Relaxed structures: Pn-3m Ag2O(100) on Fm-3m NaBr(100)

4 cells of Ag2O(100) on 5 of NaBr(100), with [001] along [01-3]; the film is strained by −1.5% and −1.5% in the plane and +3.0% along its normal. The learned potential PET-MAD placed the film on the substrate, for up to three pairs of terminations. DFT then relaxed up to 6 Å on each side of the interface, with the rest of the substrate held and the rest of the film rigid, and the same atoms of each slab alone.

The interface (80 Ag, 35 Br, 35 Na and 40 O atoms), relaxed in r2SCAN+rVV10:
190
Lattice="4.165 8.3299 0 -8.3299 4.165 0 0 0 56" pbc="T T F"
Br -2.081 2.077 6.728
Br -6.246 6.242 6.728
Br -2.081 6.242 6.728
Br 2.084 6.242 6.728
Br -2.081 10.407 6.728
Na -4.162 4.162 6.858
Na 0.003 4.162 6.858
Na -4.162 8.327 6.858
Na 0.003 8.327 6.858
Na -4.162 12.492 6.858
Na -2.074 2.085 9.719
Na -6.239 6.25 9.719
Na -2.074 6.25 9.719
Na 2.091 6.25 9.719
Na -2.074 10.415 9.719
Br -4.165 4.162 9.756
Br 0 4.162 9.756
Br -4.165 8.327 9.756
Br 0 8.327 9.756
Br -4.165 12.492 9.756
Na 0 0 12.689
Br -2.083 2.083 12.689
Na -4.165 4.165 12.689
Na 0 4.165 12.689
Br -6.247 6.247 12.689
Br -2.083 6.247 12.689
Br 2.083 6.247 12.689
Na -4.165 8.33 12.689
Na 0 8.33 12.689
Br -2.083 10.412 12.689
Br 0 0 15.634
Na -2.083 2.083 15.634
Br -4.165 4.165 15.634
Br 0 4.165 15.634
Na -6.247 6.247 15.634
Na -2.083 6.247 15.634
Na 2.083 6.247 15.634
Br -4.165 8.33 15.634
Br 0 8.33 15.634
Na -2.083 10.412 15.634
Na 0 0 18.579
Br -2.083 2.083 18.579
Na -4.165 4.165 18.579
Na 0 4.165 18.579
Br -6.247 6.247 18.579
Br -2.083 6.247 18.579
Br 2.083 6.247 18.579
Na -4.165 8.33 18.579
Na 0 8.33 18.579
Br -2.083 10.412 18.579
Na -6.285 6.242 21.434
Na -2.081 2.107 21.526
Br 0.004 4.141 21.545
Br -4.181 4.166 21.469
Na -2.02 6.257 21.521
Br -4.171 8.309 21.487
Na -2.136 10.426 21.55
Br -0.042 0.022 21.574
Na 2.05 6.26 21.567
Br 0.002 8.401 21.599
Na -4.203 4.246 24.3
Br -6.247 6.172 24.333
Br -2.001 6.217 24.379
Na -4.095 8.198 24.366
Br 2.129 6.161 24.456
Br -2.207 10.517 24.537
Br -2.144 2.189 24.618
Na 0.15 4.133 24.723
Na 3.95 8.378 24.735
Na -0.143 8.5 24.743
Ag -2.553 3.671 26.701
Ag 0.138 6.348 26.807
Ag -3.873 10.216 26.781
O 3.425 8.052 26.901
O 0.881 4.222 27.01
Ag -6.416 6.23 26.98
O -0.513 8.468 26.962
O -2.986 5.615 27.416
Ag -2.196 8.545 28.131
Ag -5.732 8.581 28.213
Ag 0.686 9.666 28.178
Ag -7.693 4.229 28.309
Ag -0.353 3.21 28.389
Ag 2.177 7.277 28.434
Ag -4.505 5.014 28.542
Ag -1.521 5.861 28.947
O -3.934 8.614 29.314
O -2.003 2.304 29.371
O 0.477 6.563 29.536
O -6.128 4.38 29.593
Ag -4.439 10.149 30.648
Ag -1.431 0.807 30.71
Ag -2.554 3.779 30.729
Ag -3.548 7.069 30.704
Ag 0.817 4.99 30.768
Ag -6.636 5.927 30.797
Ag -0.232 8.048 30.753
Ag -1.467 11.144 30.762
O 1.152 3.341 31.923
O -3.013 5.424 31.923
O 3.234 7.506 31.923
O -0.931 9.589 31.923
Ag -3.534 1.78 33.14
Ag -0.41 2.821 33.14
Ag -7.699 3.862 33.14
Ag -4.575 4.903 33.14
Ag -1.451 5.944 33.14
Ag 1.672 6.986 33.14
Ag -5.616 8.027 33.14
Ag -2.493 9.068 33.14
O -1.972 2.3 34.358
O -6.137 4.383 34.358
O 0.111 6.465 34.358
O -4.054 8.548 34.358
Ag -1.451 0.738 35.575
Ag -5.616 2.821 35.575
Ag -2.493 3.862 35.575
Ag 0.631 4.903 35.575
Ag -6.657 5.944 35.575
Ag -3.534 6.986 35.575
Ag -0.41 8.027 35.575
Ag -4.575 10.109 35.575
O 1.152 3.341 36.793
O -3.013 5.424 36.793
O 3.234 7.506 36.793
O -0.931 9.589 36.793
Ag -3.534 1.78 38.011
Ag -0.41 2.821 38.011
Ag -7.699 3.862 38.011
Ag -4.575 4.903 38.011
Ag -1.451 5.944 38.011
Ag 1.672 6.986 38.011
Ag -5.616 8.027 38.011
Ag -2.493 9.068 38.011
O -1.972 2.3 39.228
O -6.137 4.383 39.228
O 0.111 6.465 39.228
O -4.054 8.548 39.228
Ag -1.451 0.738 40.446
Ag -5.616 2.821 40.446
Ag -2.493 3.862 40.446
Ag 0.631 4.903 40.446
Ag -6.657 5.944 40.446
Ag -3.534 6.986 40.446
Ag -0.41 8.027 40.446
Ag -4.575 10.109 40.446
O 1.152 3.341 41.664
O -3.013 5.424 41.664
O 3.234 7.506 41.664
O -0.931 9.589 41.664
Ag -3.534 1.78 42.881
Ag -0.41 2.821 42.881
Ag -7.699 3.862 42.881
Ag -4.575 4.903 42.881
Ag -1.451 5.944 42.881
Ag 1.672 6.986 42.881
Ag -5.616 8.027 42.881
Ag -2.493 9.068 42.881
O -1.972 2.3 44.099
O -6.137 4.383 44.099
O 0.111 6.465 44.099
O -4.054 8.548 44.099
Ag -2.502 3.865 45.334
Ag 0.627 4.88 45.302
Ag -6.667 5.947 45.334
Ag -3.538 6.962 45.302
Ag -0.419 8.03 45.334
Ag 2.71 9.045 45.302
Ag -4.584 10.112 45.334
Ag -1.455 11.127 45.302
O 1.136 3.341 46.571
O -3.029 5.424 46.571
O 3.218 7.506 46.571
O -0.947 9.588 46.571
Ag -3.528 2.009 47.698
Ag -0.584 2.981 47.695
Ag -7.693 4.091 47.698
Ag -4.749 5.063 47.695
Ag -1.446 6.174 47.698
Ag 1.499 7.146 47.695
Ag -5.611 8.256 47.698
Ag -2.666 9.228 47.695
O -2.138 2.75 48.996
O -6.303 4.832 48.996
O -0.056 6.915 48.996
O -4.221 8.997 48.996
Ag 0.613 4.871 49.259
Ag -3.552 6.953 49.259
Ag 2.695 9.036 49.259
Ag -1.469 11.118 49.259

The strained slab of Pn-3m Ag2O(100) alone (80 Ag and 40 O atoms), relaxed in r2SCAN+rVV10:
120
Lattice="4.165 8.3299 0 -8.3299 4.165 0 0 0 35.84" pbc="T T F"
Ag 0.263 6.35 6.723
Ag -6.583 6.299 6.81
Ag -3.791 10.103 6.796
Ag -2.763 3.575 6.867
O 3.483 7.808 6.909
O -0.405 8.442 6.868
O 1.016 4.246 7.04
O -2.95 5.712 7.071
Ag -2.031 8.549 8.087
Ag 0.821 9.547 8.068
Ag -7.573 4.162 8.204
Ag -0.359 3.257 8.295
Ag -4.485 5.247 8.281
Ag -5.602 8.478 8.262
Ag 2.239 7.14 8.491
Ag -1.569 5.829 8.72
O -1.984 2.296 9.27
O -3.757 8.643 9.29
O -5.981 4.47 9.452
O 0.396 6.541 9.455
Ag -1.406 0.808 10.616
Ag -2.554 3.801 10.608
Ag -3.437 7.079 10.63
Ag -4.329 10.16 10.615
Ag -5.546 2.884 10.669
Ag 0.773 4.988 10.688
Ag -6.584 5.971 10.672
Ag -0.255 8.028 10.691
O 1.162 3.351 11.836
O -3.003 5.433 11.836
O 3.245 7.516 11.836
O -0.92 9.598 11.836
Ag -3.523 1.789 13.053
Ag -0.4 2.83 13.053
Ag -7.688 3.872 13.053
Ag -4.564 4.913 13.053
Ag -1.441 5.954 13.053
Ag 1.683 6.995 13.053
Ag -5.606 8.036 13.053
Ag -2.482 9.078 13.053
O -1.961 2.31 14.271
O -6.126 4.392 14.271
O 0.121 6.475 14.271
O -4.044 8.557 14.271
Ag -1.441 0.748 15.489
Ag -5.606 2.83 15.489
Ag -2.482 3.871 15.489
Ag 0.642 4.913 15.489
Ag -6.647 5.954 15.489
Ag -3.523 6.995 15.489
Ag -0.399 8.036 15.489
Ag -4.564 10.119 15.489
O 1.162 3.351 16.706
O -3.003 5.433 16.706
O 3.245 7.516 16.706
O -0.92 9.598 16.706
Ag -3.523 1.789 17.924
Ag -0.4 2.83 17.924
Ag -7.688 3.872 17.924
Ag -4.564 4.913 17.924
Ag -1.441 5.954 17.924
Ag 1.683 6.995 17.924
Ag -5.606 8.036 17.924
Ag -2.482 9.078 17.924
O -1.961 2.31 19.142
O -6.126 4.392 19.142
O 0.121 6.475 19.142
O -4.044 8.557 19.142
Ag -1.441 0.748 20.359
Ag -5.606 2.83 20.359
Ag -2.482 3.871 20.359
Ag 0.642 4.913 20.359
Ag -6.647 5.954 20.359
Ag -3.523 6.995 20.359
Ag -0.399 8.036 20.359
Ag -4.564 10.119 20.359
O 1.162 3.351 21.577
O -3.003 5.433 21.577
O 3.245 7.516 21.577
O -0.92 9.598 21.577
Ag -3.523 1.789 22.794
Ag -0.4 2.83 22.794
Ag -7.688 3.872 22.794
Ag -4.564 4.913 22.794
Ag -1.441 5.954 22.794
Ag 1.683 6.995 22.794
Ag -5.606 8.036 22.794
Ag -2.482 9.078 22.794
O -1.961 2.31 24.012
O -6.126 4.392 24.012
O 0.121 6.475 24.012
O -4.044 8.557 24.012
Ag -1.445 0.724 25.216
Ag -5.61 2.807 25.216
Ag -2.491 3.874 25.247
Ag 0.638 4.889 25.216
Ag -6.656 5.957 25.247
Ag -3.527 6.972 25.216
Ag -0.409 8.039 25.247
Ag -4.573 10.122 25.247
O 1.146 3.351 26.484
O -3.019 5.433 26.484
O 3.229 7.516 26.484
O -0.936 9.598 26.484
Ag -3.518 2.018 27.612
Ag -0.573 2.99 27.608
Ag -7.683 4.101 27.612
Ag -4.738 5.073 27.608
Ag -1.435 6.183 27.612
Ag 1.509 7.155 27.608
Ag -5.6 8.266 27.612
Ag -2.656 9.238 27.608
O -2.128 2.759 28.909
O -6.293 4.842 28.909
O -0.045 6.924 28.909
O -4.21 9.007 28.909
Ag 0.624 4.88 29.173
Ag -3.541 6.963 29.173
Ag 2.706 9.045 29.173
Ag -1.459 11.128 29.173
